Relaxed structures from a DFT study of an O vacancy holding one H in amorphous In-Ga oxide (In:Ga = 1:2)

They can include metastable forms and reference structures, such as a clean host or a free molecule. Learned potentials proposed many of the starting structures, and made any amorphous part.

A periodic cell (Ga48HIn24O107, charge +1), relaxed in r2SCAN:
180
Lattice="13.1035 0 0 0 13.1035 0 0 0 13.1035" pbc="T T T"
O 3.14 10.007 0.035
O 3.055 12.89 0.027
O 5.437 1.142 0.081
Ga 4.665 6.035 0.204
In 9.297 10.361 0.159
O 0.697 8.275 0.404
O 6.49 6.52 0.811
O 0.57 11.226 0.835
O 8.523 8.584 0.951
O 5.838 9.373 0.989
O 10.841 0.739 1.12
Ga 3.335 1.295 1.062
O 6.006 3.511 1.117
O 8.588 2.816 1.221
O 9.725 5.942 1.238
H 3.391 7.931 1.226
In 7.806 4.862 1.278
In 6.904 1.579 1.54
Ga 11.702 5.31 1.476
O 11.07 10.008 1.484
Ga 0.412 3.087 1.621
Ga 4.111 9.444 1.607
O 9.076 11.769 1.638
O 11.586 3.415 1.707
Ga 6.907 8.082 1.761
O 4.281 5.467 1.945
Ga 10.179 2.293 1.974
In 10.223 7.994 2.036
O 1.706 1.874 2.051
O 0.439 4.804 2.289
O 12.027 6.965 2.298
Ga 0.545 7.88 2.251
In 11.028 12.012 2.343
O 6.815 12.892 2.542
O 4.175 1.011 2.624
Ga 5.297 3.881 2.814
In 1.245 11.17 2.838
O 3.188 10.299 2.912
Ga 3.612 6.719 3.109
O 1.799 6.895 3.192
Ga 8.126 11.843 3.201
O 4.697 8.247 3.275
O 0.221 9.378 3.27
O 6.948 4.87 3.369
O 7.545 7.712 3.411
O 12.686 12.481 3.379
Ga 2.782 1.629 3.729
O 9.658 2.247 3.748
O 6.482 2.371 3.658
O 3.751 3.384 3.731
O 2.095 12.761 3.915
Ga 0.603 5.502 4.021
In 5.603 0.419 4.112
O 10.102 8.647 4.059
O 7.522 10.4 4.165
O 9.736 12.307 4.162
Ga 4.241 9.642 4.48
In 8.075 3.44 4.697
O 4.372 6.005 4.679
In 6.375 6.502 4.652
O 4.925 11.437 4.748
Ga 8.383 8.815 4.78
Ga 0.394 0.183 4.855
O 1.326 1.876 4.868
O 12.483 4.119 4.918
In 12.023 8.913 4.854
O 12.827 6.856 4.999
O 9.76 5.114 5.215
In 10.179 1.029 5.333
Ga 3.647 4.406 5.256
O 1.84 4.762 5.325
O 3.983 0.986 5.353
O 7.146 12.835 5.431
O 2.808 9.863 5.67
O 11.621 10.855 5.656
Ga 6.505 11.011 5.729
In 3.047 12.064 5.664
Ga 0.762 3.3 5.821
O 5.674 9.178 5.811
Ga 9.893 11.311 5.802
O 12.145 0.987 5.956
O 7.761 7.448 5.976
Ga 11.359 4.852 6.158
O 7.242 4.847 6.277
O 0.997 12.226 6.276
O 8.689 2.162 6.386
O 8.805 9.967 6.384
Ga 8.758 5.968 6.48
O 4.67 3.686 6.567
Ga 0.354 7.139 6.738
O 12.788 8.823 6.822
Ga 4.556 1.855 6.858
O 9.518 12.732 6.906
Ga 7.71 0.454 7.081
O 2.134 7.455 7.211
O 5.112 6.517 7.304
In 12.897 10.9 7.346
Ga 5.818 8.291 7.418
Ga 2.663 9.261 7.37
O 12.591 5.696 7.455
O 0.506 2.873 7.585
O 10.726 3.849 7.581
O 6.732 11.29 7.61
O 3.652 12.017 7.618
O 6.052 1.185 7.658
Ga 12.72 1.274 7.74
Ga 6.161 4.976 7.794
Ga 3.37 6.331 7.968
O 9.75 6.261 7.961
O 3.22 1.671 8.149
O 2.555 4.716 8.117
Ga 9.579 2.489 8.156
Ga 8.299 10.191 8.216
O 4.241 8.986 8.348
O 1.486 10.151 8.485
O 11.098 1.401 8.555
O 7.172 8.732 8.56
Ga 2.629 0.017 8.741
O 0.705 0.082 8.769
O 8.396 1.134 8.804
In 0.573 4.574 8.908
In 5.112 11.321 9.006
O 11.698 11.325 9.025
O 5.666 3.778 9.057
O 7.15 5.976 9.114
O 9.81 9.14 9.054
Ga 10.486 4.928 9.178
In 3.646 3.336 9.322
In 8.709 7.426 9.368
O 8.735 11.461 9.519
In 10.261 12.899 9.488
In 6.541 1.857 9.648
O 9.159 3.664 9.642
O 3.695 6.606 9.768
O 12.026 4.134 10.104
Ga 11.009 9.987 10.106
O 3.47 12.211 10.131
Ga 1.147 9.802 10.223
O 0.761 6.33 10.252
Ga 4.188 8.403 10.276
O 6.213 12.817 10.366
O 10.326 6.308 10.561
O 5.239 9.916 10.578
Ga 0.408 0.003 10.652
O 2.167 4.056 10.69
O 12.607 9.034 10.73
O 4.618 2.087 10.757
O 1.757 1.185 10.942
Ga 2.416 5.922 10.948
O 2.419 8.691 10.951
Ga 7.817 12.161 10.969
O 11.811 0.325 11.135
In 6.57 5.881 11.069
O 0.985 11.37 11.256
O 9.157 0.233 11.439
In 12.227 6.939 11.36
O 8.007 7.612 11.424
O 7.125 2.651 11.522
Ga 8.782 3.383 11.454
In 4.468 0.144 11.586
O 5.183 7.498 11.731
O 10.773 10.693 11.81
Ga 1.931 2.677 11.935
Ga 11.984 3.708 11.902
O 5.084 4.776 11.987
In 6.5 9.113 12.043
O 10.413 2.732 12.117
O 8.331 5.064 12.204
O 7.614 10.829 12.179
Ga 10.594 0.855 12.397
Ga 5.298 2.94 12.414
Ga 9.44 6.698 12.371
O 2.851 6.447 12.645
O 12.044 5.336 12.749
O 10.862 7.911 12.709
O 0.321 2.927 12.815
Ga 2.433 8.278 12.821
Ga 2.021 11.45 12.835
In 12.359 9.809 12.943
O 3.356 2.787 13.073

A periodic cell (Ga48HIn24O107, charge +1), relaxed in HSE06:
180
Lattice="13.1035 0 0 0 13.1035 0 0 0 13.1035" pbc="T T T"
O 3.152 10.003 0.036
O 3.074 12.89 0.023
O 5.475 1.153 0.074
Ga 4.66 6.028 0.215
In 9.298 10.357 0.158
O 0.708 8.287 0.417
O 6.497 6.511 0.803
O 0.593 11.216 0.827
O 8.544 8.59 0.966
O 5.841 9.362 0.976
O 10.814 0.732 1.113
Ga 3.312 1.291 1.073
O 6.018 3.517 1.125
O 8.584 2.817 1.237
O 9.723 5.947 1.244
H 3.4 7.922 1.22
In 7.815 4.859 1.279
Ga 11.698 5.309 1.471
O 11.077 10.018 1.482
In 6.902 1.589 1.553
Ga 0.41 3.092 1.613
Ga 4.116 9.446 1.612
O 9.073 11.742 1.646
O 11.585 3.41 1.699
Ga 6.92 8.077 1.739
Ga 10.178 2.294 1.973
O 4.294 5.475 1.955
In 10.242 8 2.029
O 1.699 1.879 2.053
O 0.421 4.8 2.292
O 12.029 6.966 2.283
Ga 0.55 7.875 2.258
In 11.016 12.015 2.342
O 4.161 0.99 2.626
O 6.828 12.914 2.56
Ga 5.31 3.883 2.817
In 1.24 11.162 2.834
O 3.183 10.314 2.903
Ga 3.618 6.723 3.115
O 1.805 6.878 3.178
Ga 8.123 11.842 3.202
O 4.661 8.267 3.265
O 0.225 9.371 3.276
O 6.969 4.864 3.376
O 7.501 7.735 3.41
O 12.676 12.463 3.374
Ga 2.781 1.616 3.736
O 9.665 2.254 3.749
O 6.483 2.372 3.664
O 3.763 3.373 3.717
O 2.078 12.743 3.929
Ga 0.605 5.496 4.019
O 10.099 8.636 4.047
In 5.596 0.417 4.114
O 7.531 10.416 4.19
O 9.731 12.317 4.157
Ga 4.226 9.649 4.481
In 8.081 3.442 4.695
O 4.399 5.998 4.669
In 6.397 6.489 4.655
Ga 8.381 8.817 4.772
In 12.012 8.916 4.842
O 4.911 11.436 4.758
Ga 0.386 0.166 4.854
O 1.325 1.861 4.869
O 12.492 4.119 4.926
O 12.838 6.861 4.98
Ga 3.655 4.402 5.234
O 9.766 5.097 5.233
In 10.187 1.035 5.322
O 1.848 4.746 5.304
O 3.982 0.975 5.354
O 7.114 12.837 5.455
O 2.806 9.868 5.68
O 11.592 10.84 5.662
Ga 6.485 11.009 5.738
In 3.032 12.061 5.676
Ga 0.771 3.292 5.811
O 5.662 9.163 5.8
Ga 9.872 11.32 5.801
O 12.143 0.99 5.949
O 7.789 7.435 5.945
Ga 11.365 4.833 6.164
O 7.245 4.856 6.296
O 0.974 12.209 6.279
O 8.7 2.177 6.372
O 8.808 9.968 6.393
O 4.644 3.674 6.55
Ga 8.768 5.966 6.482
Ga 0.352 7.138 6.715
O 12.783 8.817 6.795
Ga 4.552 1.857 6.856
O 9.506 12.76 6.875
Ga 7.72 0.518 7.053
O 2.128 7.446 7.201
O 5.114 6.52 7.331
In 12.879 10.878 7.335
O 12.592 5.701 7.443
Ga 5.79 8.313 7.422
Ga 2.644 9.252 7.37
O 0.497 2.88 7.575
O 10.732 3.85 7.592
O 6.679 11.212 7.617
O 3.626 12.022 7.629
O 6.048 1.186 7.656
Ga 12.721 1.277 7.733
Ga 6.185 5.006 7.828
Ga 3.366 6.336 7.974
O 9.734 6.257 7.978
O 2.545 4.727 8.138
O 3.227 1.68 8.157
Ga 9.594 2.491 8.167
Ga 8.28 10.172 8.215
O 4.215 8.97 8.346
O 11.097 1.382 8.548
O 7.178 8.692 8.542
O 1.456 10.124 8.482
Ga 2.627 0.036 8.751
O 0.71 0.106 8.777
O 8.389 1.161 8.789
In 0.567 4.585 8.896
O 5.655 3.759 9.019
In 5.099 11.348 9.012
O 11.688 11.308 9.016
O 9.784 9.139 9.098
Ga 10.488 4.935 9.184
O 7.156 5.956 9.174
In 3.649 3.343 9.316
In 8.703 7.418 9.385
O 8.721 11.482 9.476
In 10.268 12.887 9.483
In 6.537 1.863 9.639
O 9.179 3.666 9.648
O 3.675 6.617 9.772
O 12.035 4.142 10.101
Ga 11.013 9.978 10.115
O 3.491 12.252 10.135
Ga 1.143 9.803 10.227
O 0.751 6.316 10.273
Ga 4.18 8.405 10.274
O 6.217 12.826 10.373
O 10.331 6.311 10.568
O 5.239 9.915 10.55
Ga 0.413 0.007 10.655
O 2.189 4.057 10.695
O 12.61 9.033 10.74
O 4.628 2.103 10.757
Ga 7.823 12.157 10.948
O 1.747 1.191 10.961
Ga 2.413 5.919 10.95
O 2.418 8.702 10.958
O 11.815 0.311 11.136
In 6.587 5.911 11.124
O 1.008 11.378 11.248
O 9.173 0.213 11.417
Ga 8.786 3.394 11.448
In 12.222 6.937 11.363
O 8.012 7.618 11.445
O 7.133 2.665 11.499
In 4.483 0.174 11.593
O 5.191 7.513 11.719
O 10.779 10.67 11.823
Ga 1.941 2.685 11.935
Ga 11.985 3.712 11.898
O 5.105 4.782 12.003
In 6.483 9.134 12.028
O 10.417 2.729 12.108
O 7.638 10.813 12.148
O 8.347 5.065 12.216
Ga 10.594 0.855 12.385
Ga 5.315 2.942 12.414
Ga 9.45 6.7 12.382
O 2.863 6.455 12.638
O 12.029 5.335 12.746
O 10.876 7.902 12.715
O 0.331 2.95 12.81
Ga 2.436 8.282 12.823
Ga 2.042 11.448 12.83
In 12.364 9.806 12.958
O 3.365 2.766 13.073

A periodic cell (Ga48HIn24O107, net moment 1 μB), relaxed in r2SCAN:
180
Lattice="13.1035 0 0 0 13.1035 0 0 0 13.1035" pbc="T T T"
O 3.395 2.79 0.025
O 3.284 12.809 0.023
O 5.48 1.233 0.15
O 3.174 9.776 0.059
In 9.444 10.169 0.159
Ga 4.607 6.186 0.271
H 4.217 7.749 0.811
O 0.878 11.392 0.838
O 8.627 2.897 0.902
O 6.48 6.578 0.86
O 8.51 8.494 0.969
O 5.911 9.531 1.032
O 10.631 0.661 1.11
Ga 3.434 1.255 1.061
O 6.048 3.609 1.18
O 11.338 10.278 1.222
In 7.783 5.002 1.435
In 6.958 1.704 1.579
Ga 0.478 3.066 1.647
Ga 11.681 5.257 1.629
Ga 4.153 9.317 1.616
O 11.689 3.325 1.716
Ga 10.168 2.329 1.807
O 2.089 7.715 1.85
Ga 6.874 8.157 1.776
O 9.096 11.465 1.754
O 9.781 5.644 1.876
Ga 0.303 8.226 1.865
O 1.741 1.829 2.049
O 4.17 5.424 1.957
In 10.092 7.735 2.082
O 12.062 7.04 2.223
O 0.423 4.787 2.398
In 11.015 12.036 2.385
O 6.906 13.008 2.558
O 4.136 0.932 2.675
Ga 5.197 3.988 2.833
In 1.331 11.223 2.838
O 3.29 10.348 2.873
Ga 3.333 6.709 2.994
O 4.589 8.161 3.208
O 0.186 9.491 3.193
Ga 8.162 11.9 3.224
O 7.505 7.799 3.427
O 12.705 12.535 3.397
O 9.521 2.391 3.518
O 6.784 5.024 3.467
O 6.419 2.46 3.625
Ga 2.728 1.58 3.753
O 3.668 3.345 3.751
Ga 1.02 5.689 3.874
O 10.106 8.671 3.978
O 2.112 12.737 4.005
In 5.612 0.487 4.097
O 7.472 10.463 4.171
O 9.741 12.52 4.176
Ga 4.199 9.618 4.438
In 7.968 3.585 4.659
O 4.129 6.026 4.678
In 6.105 6.815 4.67
In 12.025 8.931 4.747
O 13.091 6.889 4.802
Ga 8.41 8.888 4.764
O 4.932 11.389 4.797
O 1.237 1.8 4.896
Ga 0.368 0.089 4.953
In 10.478 1.607 5.19
O 11.939 3.37 5.267
Ga 3.519 4.382 5.267
O 1.638 4.609 5.322
O 9.752 5.118 5.274
O 4.003 0.968 5.393
O 7.116 12.938 5.472
O 5.505 8.785 5.631
O 2.771 9.857 5.649
O 11.605 10.857 5.608
Ga 6.551 11.155 5.684
In 3.09 12.051 5.725
Ga 9.944 11.55 5.779
Ga 0.568 3.176 5.859
O 7.812 7.524 5.952
O 8.726 2.265 6.115
O 12.081 0.714 6.188
Ga 11.188 4.662 6.33
O 7.227 4.878 6.333
O 8.826 10.14 6.29
O 1.039 12.176 6.363
Ga 8.707 6.02 6.463
O 4.577 3.69 6.568
Ga 0.348 7.056 6.619
O 12.718 8.723 6.718
Ga 7.847 0.824 6.919
Ga 4.584 1.867 6.88
O 9.487 12.844 6.999
O 2.095 7.403 7.181
O 12.592 5.574 7.288
O 5.088 6.496 7.331
Ga 2.631 9.206 7.33
In 12.886 10.801 7.283
Ga 5.709 8.324 7.395
O 6.5 10.944 7.5
O 6.145 1.286 7.656
O 0.478 2.788 7.677
O 3.661 12.018 7.68
Ga 6.174 5.009 7.826
Ga 12.744 1.173 7.905
O 10.664 3.795 7.872
O 9.745 6.219 7.96
Ga 3.344 6.293 7.955
O 2.475 4.703 8.097
Ga 8.198 10.113 8.078
O 3.264 1.648 8.189
O 4.179 8.967 8.35
O 1.452 10.078 8.441
O 7.106 8.645 8.503
Ga 2.662 0.014 8.806
O 8.466 1.344 8.774
O 9.733 9.131 8.848
O 0.755 0.007 8.914
Ga 9.876 2.505 8.866
In 0.514 4.575 8.928
O 11.619 11.295 8.88
In 5.123 11.337 9.039
O 11.295 1.285 9.065
O 5.63 3.8 9.051
In 10.052 12.716 9.073
O 7.199 5.891 9.178
In 3.625 3.354 9.311
In 8.652 7.434 9.279
Ga 10.459 5.049 9.356
O 8.488 11.411 9.378
In 6.596 1.961 9.682
O 3.664 6.571 9.747
Ga 10.989 9.869 9.903
O 9.264 3.762 10.087
O 12.015 4.139 10.174
Ga 1.145 9.633 10.169
O 3.528 12.254 10.204
O 0.649 6.313 10.318
Ga 4.171 8.387 10.288
O 12.547 8.978 10.448
O 6.315 12.877 10.394
O 10.393 6.516 10.545
O 5.207 9.948 10.584
O 2.168 4.059 10.674
O 4.657 2.159 10.791
Ga 0.526 13.063 10.791
Ga 2.348 5.953 10.91
O 1.81 1.201 11.023
O 2.412 8.601 10.956
Ga 7.903 12.11 10.986
In 6.557 5.89 11.111
O 9.347 0.153 11.219
O 7.949 7.687 11.317
O 1.103 11.216 11.275
In 4.609 0.22 11.593
O 7.125 2.773 11.575
In 12.292 7.15 11.644
O 5.229 7.527 11.632
O 10.649 10.55 11.577
Ga 8.822 3.374 11.92
O 12.208 12.911 11.887
Ga 1.995 2.729 11.964
Ga 12.03 3.772 11.981
O 5.072 4.863 12.079
In 6.464 9.181 12.067
O 10.579 2.6 12.165
Ga 9.371 6.809 12.16
O 7.731 10.8 12.209
Ga 10.691 0.716 12.349
O 8.412 5.199 12.388
Ga 5.314 3.036 12.473
O 2.736 6.38 12.621
In 12.478 10.651 12.636
O 0.415 3.049 12.848
Ga 2.299 11.344 12.805
O 11.92 5.375 12.859
O 10.659 7.839 12.896
Ga 2.264 8.143 12.932
O 0.391 8.503 13.062

A periodic cell (Ga48HIn24O107, net moment 1 μB), relaxed in HSE06:
180
Lattice="13.1035 0 0 0 13.1035 0 0 0 13.1035" pbc="T T T"
O 3.408 2.775 0.025
O 3.311 12.803 0.015
O 3.177 9.772 0.072
O 5.491 1.239 0.155
In 9.454 10.178 0.158
Ga 4.613 6.181 0.277
H 4.224 7.745 0.818
O 0.902 11.402 0.843
O 8.624 2.887 0.915
O 6.499 6.574 0.853
O 8.539 8.517 0.991
O 5.911 9.524 1.011
O 10.629 0.673 1.105
Ga 3.45 1.245 1.06
O 6.062 3.608 1.185
O 11.335 10.335 1.22
In 7.787 4.994 1.435
In 6.959 1.704 1.583
Ga 0.481 3.072 1.638
Ga 11.681 5.254 1.617
Ga 4.16 9.329 1.625
O 11.692 3.325 1.71
Ga 6.891 8.161 1.747
O 9.076 11.491 1.719
Ga 10.171 2.335 1.811
O 2.087 7.7 1.846
O 9.777 5.636 1.878
Ga 0.306 8.21 1.864
O 1.744 1.836 2.044
O 4.185 5.424 1.957
In 10.088 7.711 2.09
O 12.056 7.035 2.211
O 0.418 4.784 2.397
In 10.989 12.064 2.386
O 6.901 13.022 2.573
O 4.123 0.909 2.682
Ga 5.208 3.992 2.832
In 1.318 11.216 2.842
O 3.276 10.343 2.879
Ga 3.342 6.711 2.981
O 4.574 8.171 3.207
O 0.181 9.48 3.185
Ga 8.145 11.879 3.199
O 7.484 7.821 3.411
O 12.689 12.517 3.404
O 9.546 2.404 3.53
O 6.799 5.02 3.471
O 6.428 2.461 3.622
Ga 2.718 1.572 3.745
O 3.685 3.333 3.74
Ga 1.01 5.677 3.875
O 10.104 8.652 3.977
O 2.094 12.721 4.016
In 5.607 0.501 4.1
O 7.467 10.467 4.187
O 9.714 12.479 4.153
Ga 4.183 9.618 4.448
In 6.097 6.837 4.639
In 7.959 3.584 4.667
O 4.149 6.015 4.654
In 12.015 8.944 4.735
O 13.091 6.883 4.796
Ga 8.406 8.885 4.761
O 4.916 11.379 4.81
O 1.232 1.792 4.89
Ga 0.358 0.081 4.95
In 10.504 1.68 5.207
Ga 3.528 4.377 5.245
O 11.953 3.397 5.284
O 1.647 4.595 5.31
O 9.759 5.117 5.292
O 4.003 0.957 5.398
O 7.086 12.948 5.486
O 5.479 8.757 5.63
O 11.588 10.851 5.616
O 2.765 9.863 5.663
Ga 6.536 11.17 5.686
In 3.077 12.05 5.731
Ga 9.927 11.55 5.765
Ga 0.581 3.169 5.86
O 7.804 7.499 5.913
O 8.727 2.262 6.1
O 12.077 0.741 6.179
Ga 11.196 4.682 6.347
O 8.829 10.128 6.291
O 7.242 4.852 6.368
O 1.018 12.178 6.371
Ga 8.699 6.013 6.464
O 4.546 3.677 6.56
Ga 0.348 7.064 6.604
O 12.721 8.728 6.688
Ga 7.846 0.832 6.915
Ga 4.581 1.866 6.881
O 9.471 12.84 6.987
O 2.09 7.399 7.179
O 12.592 5.594 7.298
Ga 2.618 9.201 7.336
In 12.876 10.789 7.275
O 5.081 6.484 7.355
Ga 5.691 8.317 7.393
O 6.479 10.918 7.496
O 6.144 1.289 7.659
O 0.473 2.796 7.675
O 3.646 12.016 7.685
Ga 12.748 1.178 7.903
O 10.658 3.802 7.875
Ga 6.185 5.021 7.851
O 9.722 6.219 7.969
Ga 3.336 6.297 7.969
O 2.465 4.712 8.129
Ga 8.194 10.101 8.072
O 3.271 1.65 8.2
O 4.163 8.946 8.347
O 1.431 10.063 8.443
O 7.115 8.621 8.468
Ga 2.665 0.02 8.81
O 8.465 1.358 8.765
O 0.762 0.033 8.93
Ga 9.881 2.506 8.871
In 0.508 4.588 8.928
O 9.712 9.132 8.887
O 11.608 11.284 8.866
O 11.285 1.274 9.041
O 5.621 3.783 9.029
In 5.124 11.356 9.035
In 10.049 12.708 9.042
O 7.193 5.887 9.217
In 3.626 3.353 9.31
In 8.643 7.43 9.288
O 8.477 11.424 9.349
Ga 10.453 5.05 9.357
In 6.597 1.966 9.676
O 3.643 6.583 9.758
Ga 10.997 9.864 9.909
O 9.276 3.759 10.09
O 12.019 4.135 10.166
Ga 1.135 9.632 10.176
O 3.55 12.278 10.2
Ga 4.16 8.39 10.287
O 0.645 6.292 10.353
O 12.548 8.953 10.422
O 6.321 12.879 10.401
O 10.395 6.512 10.543
O 5.21 9.949 10.554
O 2.192 4.051 10.686
O 4.672 2.166 10.793
Ga 0.536 13.066 10.803
Ga 2.348 5.94 10.921
O 2.413 8.621 10.965
Ga 7.913 12.108 10.968
O 1.816 1.195 11.056
In 6.569 5.921 11.146
O 9.368 0.131 11.204
O 7.954 7.684 11.329
O 1.105 11.217 11.286
In 4.62 0.238 11.59
O 7.136 2.76 11.569
O 5.238 7.546 11.622
O 10.683 10.53 11.591
In 12.292 7.158 11.653
Ga 8.822 3.376 11.915
O 12.216 12.923 11.894
Ga 2.004 2.729 11.974
Ga 12.031 3.775 11.974
In 6.454 9.2 12.045
O 5.099 4.869 12.091
O 10.578 2.602 12.162
Ga 9.383 6.799 12.151
O 7.755 10.779 12.173
Ga 10.69 0.719 12.344
O 8.423 5.194 12.395
Ga 5.328 3.037 12.472
O 2.755 6.39 12.618
In 12.486 10.696 12.661
O 0.422 3.066 12.843
Ga 2.316 11.343 12.81
O 11.915 5.372 12.852
O 10.662 7.822 12.901
Ga 2.265 8.143 12.937
O 0.394 8.505 13.067

A periodic cell (Ga48HIn24O107, charge -1), relaxed in r2SCAN:
180
Lattice="13.1035 0 0 0 13.1035 0 0 0 13.1035" pbc="T T T"
O 3.32 2.916 0.001
In 9.217 10.283 0.049
O 5.348 1.297 0.211
Ga 4.56 6.086 0.199
O 3.106 10.063 0.15
O 0.701 8.313 0.444
O 6.543 6.502 0.763
O 0.535 11.241 0.865
O 8.609 8.572 0.977
O 10.772 0.715 1.109
Ga 3.397 1.394 1.069
O 6.036 3.612 1.183
O 5.749 9.497 1.185
O 8.593 2.836 1.254
In 7.849 4.89 1.344
O 9.789 5.924 1.323
H 3.293 7.932 1.295
Ga 11.704 5.29 1.507
O 11.074 10.008 1.464
In 6.887 1.661 1.598
Ga 0.424 3.085 1.627
Ga 6.937 8.134 1.562
O 9.027 11.671 1.597
O 11.599 3.381 1.729
Ga 4.017 9.366 1.779
Ga 10.174 2.283 1.992
O 4.288 5.553 1.969
In 10.28 8.009 2.043
O 1.727 1.917 2.09
O 0.429 4.799 2.311
Ga 0.52 7.906 2.27
In 10.983 11.982 2.297
O 12.048 6.941 2.361
O 6.821 12.937 2.558
O 4.152 0.97 2.658
Ga 5.314 3.957 2.87
In 1.169 11.178 2.872
O 3.085 10.268 3.031
Ga 3.515 6.675 3.18
Ga 8.104 11.82 3.158
O 1.726 6.906 3.256
O 7.467 7.821 3.299
O 0.172 9.377 3.317
O 4.588 8.209 3.374
O 12.615 12.506 3.381
O 6.907 4.96 3.489
Ga 2.771 1.631 3.736
O 6.481 2.412 3.71
O 3.737 3.414 3.705
O 9.633 2.275 3.76
O 2.051 12.762 3.919
Ga 0.542 5.501 4.048
In 5.602 0.437 4.139
O 10.108 8.653 4.058
O 9.713 12.294 4.13
O 7.5 10.422 4.182
In 6.231 6.754 4.569
Ga 4.176 9.622 4.579
O 4.304 6.008 4.742
Ga 8.375 8.815 4.716
Ga 0.364 0.196 4.846
In 8.04 3.516 4.79
O 4.899 11.401 4.791
O 1.32 1.877 4.886
O 12.451 4.113 4.935
In 12.001 8.894 4.916
O 12.768 6.825 5.082
O 9.755 5.129 5.236
In 10.173 1.034 5.302
Ga 3.616 4.38 5.279
O 1.806 4.761 5.331
O 3.962 0.969 5.354
O 7.119 12.833 5.463
O 11.6 10.839 5.69
Ga 6.495 11.003 5.736
In 3.012 12.074 5.68
Ga 0.741 3.298 5.828
O 5.646 9.045 5.771
O 2.759 9.865 5.754
Ga 9.872 11.313 5.785
O 7.776 7.415 5.859
O 12.133 1.014 5.952
Ga 11.354 4.884 6.182
O 0.957 12.213 6.245
O 8.705 2.173 6.382
O 8.806 9.951 6.357
O 4.635 3.637 6.532
O 7.338 4.771 6.546
Ga 8.741 5.988 6.5
Ga 0.364 7.125 6.803
Ga 4.547 1.848 6.864
O 12.812 8.819 6.864
O 9.515 12.753 6.868
Ga 7.724 0.533 7.058
O 2.149 7.429 7.265
O 5.165 6.5 7.401
Ga 2.652 9.241 7.447
In 12.908 10.909 7.368
O 12.596 5.683 7.515
Ga 5.779 8.312 7.467
O 6.043 1.16 7.644
O 0.512 2.869 7.591
O 10.744 3.855 7.593
O 6.652 11.12 7.599
O 3.608 12.054 7.63
Ga 12.718 1.276 7.741
Ga 6.291 5.065 8.046
Ga 3.42 6.335 8.042
O 9.721 6.261 8.001
O 3.201 1.693 8.143
Ga 9.583 2.515 8.171
O 2.592 4.725 8.164
Ga 8.297 10.122 8.192
O 4.239 8.989 8.38
O 7.234 8.626 8.498
O 1.477 10.155 8.53
O 11.099 1.408 8.555
O 0.67 0.033 8.732
Ga 2.614 0.07 8.786
O 8.402 1.163 8.786
In 0.618 4.543 8.946
O 5.654 3.693 9.025
O 9.838 9.099 9.027
In 5.053 11.334 9.009
O 11.703 11.313 9.032
Ga 10.537 4.932 9.192
In 3.656 3.303 9.369
O 7.116 5.992 9.437
O 8.76 11.446 9.424
In 8.727 7.403 9.471
In 10.278 12.889 9.463
In 6.527 1.836 9.663
O 9.188 3.683 9.66
O 3.731 6.643 9.845
O 12.07 4.072 10.115
Ga 11.016 9.954 10.085
O 0.806 6.339 10.24
O 3.449 12.282 10.155
O 6.264 12.836 10.224
Ga 1.178 9.846 10.278
Ga 4.273 8.39 10.448
Ga 0.405 0.026 10.634
O 10.469 6.279 10.569
O 5.267 9.914 10.561
O 1.642 1.349 10.732
O 2.186 4.07 10.717
O 4.606 2.041 10.828
O 12.639 9.048 10.751
Ga 7.837 12.146 10.868
Ga 2.443 5.918 10.983
O 2.447 8.745 11.017
O 11.812 0.302 11.15
O 0.988 11.416 11.296
O 9.172 0.225 11.363
In 12.325 6.929 11.4
Ga 8.756 3.411 11.459
In 6.639 6.25 11.458
O 8.251 7.619 11.514
O 7.128 2.615 11.561
In 4.576 0.039 11.717
O 10.747 10.653 11.782
Ga 1.946 2.648 11.94
Ga 11.992 3.671 11.914
O 5.114 4.849 12.005
O 5 7.594 12.04
O 10.402 2.723 12.121
O 7.587 10.865 12.106
O 8.425 5.045 12.298
Ga 10.566 0.852 12.375
Ga 5.289 3.018 12.409
Ga 9.581 6.638 12.386
In 5.528 10.699 12.534
O 2.696 6.418 12.719
O 0.325 2.886 12.83
O 12.052 5.299 12.774
O 10.988 7.865 12.772
Ga 2.437 8.294 12.853
In 12.348 9.817 12.932
Ga 2.003 11.546 12.902
O 2.784 0.052 13.053
